Relaxed structures from a DFT study of gaseous Cr(OH)2; name: dihydroxochromium

They can include metastable forms and fragments. An ion may have rearranged or come apart. Learned potentials proposed many of the starting structures.

The neutral form of Cr(OH)2 (1 Cr, 2 H and 2 O atoms, quintet), relaxed in ωB97X-D3(BJ):
5
pbc="F F F"
Cr -0.376 0.23 0.354
O 0.903 1.483 0.088
H 1.808 1.511 0.4
O -0.981 -1.437 -0.016
H -1.354 -1.787 -0.826

The cation of Cr(OH)2 (1 Cr, 2 H and 2 O atoms, charge +1, quartet), relaxed in ωB97X-D3(BJ):
5
pbc="F F F"
Cr -0.479 0.299 0.395
O 0.918 1.247 0.46
H 1.765 1.534 0.091
O -1.148 -1.104 -0.27
H -1.057 -1.976 -0.677

The anion of Cr(OH)2 (1 Cr, 2 H and 2 O atoms, charge -1, sextet), relaxed in ωB97X-D3(BJ):
5
pbc="F F F"
Cr -0.068 0.05 0.024
O 0.916 1.693 0.448
H 1.87 1.69 0.346
O -1.487 -1.269 -0.294
H -1.231 -2.164 -0.524
